Relaxed crystal structures

Sr6Bi2Se3 (C2/m), relaxed in r2SCAN:
{"group": "C2/m", "cell": {"a": 7.969, "b": 13.694, "c": 8.181, "beta": 108.57}, "sites": [["Bi", "4g", 0, 0.1683, 0], ["Se", "2c", 0, 0, 0.5], ["Se", "4h", 0, 0.657, 0.5], ["Sr", "4i", 0.2334, 0, 0.2707], ["Sr", "8j", 0.272, 0.3202, 0.2735]]}

Sr4LaBiSe4 (I4/m), relaxed in r2SCAN:
{"group": "I4/m", "cell": {"a": 10.067, "c": 6.389}, "sites": [["Bi", "2a", 0, 0, 0], ["La", "2b", 0, 0, 0.5], ["Sr", "8h", 0.3076, 0.8969, 0], ["Se", "8h", 0.4019, 0.2047, 0]]}

Sr3LaBiSe3 (I-43m), relaxed in r2SCAN:
{"group": "I-43m", "cell": {"a": 12.783}, "sites": [["Bi", "8c", 0.1235, 0.1235, 0.1235], ["La", "8c", 0.8704, 0.8704, 0.8704], ["Sr", "24g", 0.1248, 0.1248, 0.3806], ["Se", "24g", 0.1249, 0.1249, 0.6256]]}

Sr4YBiSe4 (I4/m), relaxed in r2SCAN:
{"group": "I4/m", "cell": {"a": 9.973, "c": 6.264}, "sites": [["Bi", "2a", 0, 0, 0], ["Y", "2b", 0, 0, 0.5], ["Sr", "8h", 0.3067, 0.8971, 0], ["Se", "8h", 0.405, 0.2128, 0]]}

Sr4YBiSe4 (I4/m), relaxed in r2SCANh:
{"group": "I4/m", "cell": {"a": 9.966, "c": 6.261}, "sites": [["Bi", "2a", 0, 0, 0], ["Y", "2b", 0, 0, 0.5], ["Sr", "8h", 0.3065, 0.897, 0], ["Se", "8h", 0.4052, 0.213, 0]]}

Sr3YBiSe3 (I-43m), relaxed in r2SCAN:
{"group": "I-43m", "cell": {"a": 12.585}, "sites": [["Bi", "8c", 0.1202, 0.1202, 0.1202], ["Y", "8c", 0.8725, 0.8725, 0.8725], ["Sr", "24g", 0.1255, 0.1255, 0.3793], ["Se", "24g", 0.1247, 0.1247, 0.6322]]}

Ba4LaBiSe4 (I4/m), relaxed in r2SCAN:
{"group": "I4/m", "cell": {"a": 10.552, "c": 6.622}, "sites": [["Bi", "2a", 0, 0, 0], ["La", "2b", 0, 0, 0.5], ["Ba", "8h", 0.3065, 0.897, 0], ["Se", "8h", 0.4047, 0.2156, 0]]}

Sr9Y2Bi2Se9 (C2/m), relaxed in r2SCAN:
{"group": "C2/m", "cell": {"a": 14.091, "b": 6.264, "c": 16.06, "beta": 105.19}, "sites": [["Se", "2a", 0, 0, 0], ["Sr", "2b", 0, 0.5, 0], ["Bi", "4i", 0.1828, 0, 0.2729], ["Y", "4i", 0.6809, 0, 0.2732], ["Sr", "4i", 0.2289, 0, 0.0865], ["Sr", "4i", 0.9498, 0, 0.1798], ["Sr", "4i", 0.4148, 0, 0.3646], ["Sr", "4i", 0.1357, 0, 0.4589], ["Se", "4i", 0.7241, 0, 0.0964], ["Se", "4i", 0.465, 0, 0.1841], ["Se", "4i", 0.8988, 0, 0.3599], ["Se", "4i", 0.6378, 0, 0.4461]]}

NaSr3BiSe2 (C2), relaxed in r2SCAN:
{"group": "I2", "cell": {"a": 9.619, "b": 9.45, "c": 9.853, "beta": 88.9}, "sites": [["Bi", "2a", 0, 0.375, 0], ["Bi", "2b", 0.5, 0.1311, 0], ["Se", "4c", 0.1302, 0.0064, 0.282], ["Se", "4c", 0.7389, 0.2716, 0.4038], ["Na", "4c", 0.8186, 0.0719, 0.0067], ["Sr", "4c", 0.1789, 0.9401, 0.5948], ["Sr", "4c", 0.0549, 0.3209, 0.3195], ["Sr", "4c", 0.9289, 0.6942, 0.823]]}

Sr9Lu2Bi2Se9 (C2/m), relaxed in r2SCAN:
{"group": "C2/m", "cell": {"a": 14.042, "b": 6.233, "c": 16.002, "beta": 105.17}, "sites": [["Se", "2a", 0, 0, 0], ["Sr", "2b", 0, 0.5, 0], ["Bi", "4i", 0.1831, 0, 0.2728], ["Lu", "4i", 0.6808, 0, 0.2733], ["Sr", "4i", 0.2293, 0, 0.0866], ["Sr", "4i", 0.9501, 0, 0.1803], ["Sr", "4i", 0.4147, 0, 0.3645], ["Sr", "4i", 0.1359, 0, 0.4586], ["Se", "4i", 0.7239, 0, 0.0983], ["Se", "4i", 0.4683, 0, 0.1856], ["Se", "4i", 0.8958, 0, 0.359], ["Se", "4i", 0.6384, 0, 0.4436]]}

Sr9Ho2Bi2Se9 (C2/m), relaxed in r2SCAN:
{"group": "C2/m", "cell": {"a": 14.069, "b": 6.256, "c": 16.032, "beta": 105.19}, "sites": [["Se", "2a", 0, 0, 0], ["Sr", "2b", 0, 0.5, 0], ["Bi", "4i", 0.183, 0, 0.2729], ["Ho", "4i", 0.6809, 0, 0.2733], ["Sr", "4i", 0.2291, 0, 0.0866], ["Sr", "4i", 0.95, 0, 0.1801], ["Sr", "4i", 0.4147, 0, 0.3646], ["Sr", "4i", 0.1358, 0, 0.4587], ["Se", "4i", 0.7241, 0, 0.0972], ["Se", "4i", 0.4664, 0, 0.1847], ["Se", "4i", 0.8975, 0, 0.3596], ["Se", "4i", 0.638, 0, 0.445]]}

Sr9Y2Bi2Se9 (C2/m), no spin, relaxed in r2SCAN:
{"group": "C2/m", "cell": {"a": 14.099, "b": 6.264, "c": 32.144, "beta": 105.26}, "sites": [["Bi", "4i", 0.8183, 0, 0.1137], ["Bi", "4i", 0.4544, 0, 0.3409], ["Y", "4i", 0.3182, 0, 0.1137], ["Y", "4i", 0.956, 0, 0.341], ["Sr", "4i", 0.051, 0, 0.16], ["Sr", "4i", 0.5857, 0, 0.0674], ["Sr", "4i", 0.7723, 0, 0.2069], ["Sr", "4i", 0.8642, 0, 0.0206], ["Sr", "4i", 0.6879, 0, 0.3874], ["Sr", "4i", 0.222, 0, 0.295], ["Sr", "4i", 0.4073, 0, 0.4336], ["Sr", "4i", 0.5007, 0, 0.2479], ["Sr", "4i", 0.1357, 0, 0.4771], ["Se", "4i", 0.5356, 0, 0.1574], ["Se", "4i", 0.101, 0, 0.07], ["Se", "4i", 0.2743, 0, 0.2006], ["Se", "4i", 0.3622, 0, 0.0268], ["Se", "4i", 0.1708, 0, 0.3852], ["Se", "4i", 0.7379, 0, 0.2975], ["Se", "4i", 0.9127, 0, 0.4295], ["Se", "4i", 0.9987, 0, 0.2543], ["Se", "4i", 0.639, 0, 0.4781]]}

Sr9Y2Bi2Se9 (C2/m), relaxed in r2SCAN:
{"group": "C2/m", "cell": {"a": 14.1, "b": 6.265, "c": 32.145, "beta": 105.26}, "sites": [["Bi", "4i", 0.8184, 0, 0.1138], ["Bi", "4i", 0.4545, 0, 0.3409], ["Y", "4i", 0.3183, 0, 0.1137], ["Y", "4i", 0.956, 0, 0.341], ["Sr", "4i", 0.0511, 0, 0.1601], ["Sr", "4i", 0.5857, 0, 0.0674], ["Sr", "4i", 0.7723, 0, 0.207], ["Sr", "4i", 0.8642, 0, 0.0206], ["Sr", "4i", 0.6879, 0, 0.3875], ["Sr", "4i", 0.2221, 0, 0.2951], ["Sr", "4i", 0.4071, 0, 0.4336], ["Sr", "4i", 0.5008, 0, 0.2479], ["Sr", "4i", 0.1356, 0, 0.4771], ["Se", "4i", 0.5357, 0, 0.1574], ["Se", "4i", 0.101, 0, 0.07], ["Se", "4i", 0.2745, 0, 0.2006], ["Se", "4i", 0.3622, 0, 0.0268], ["Se", "4i", 0.1709, 0, 0.3852], ["Se", "4i", 0.738, 0, 0.2975], ["Se", "4i", 0.9128, 0, 0.4295], ["Se", "4i", 0.9988, 0, 0.2543], ["Se", "4i", 0.639, 0, 0.4781]]}
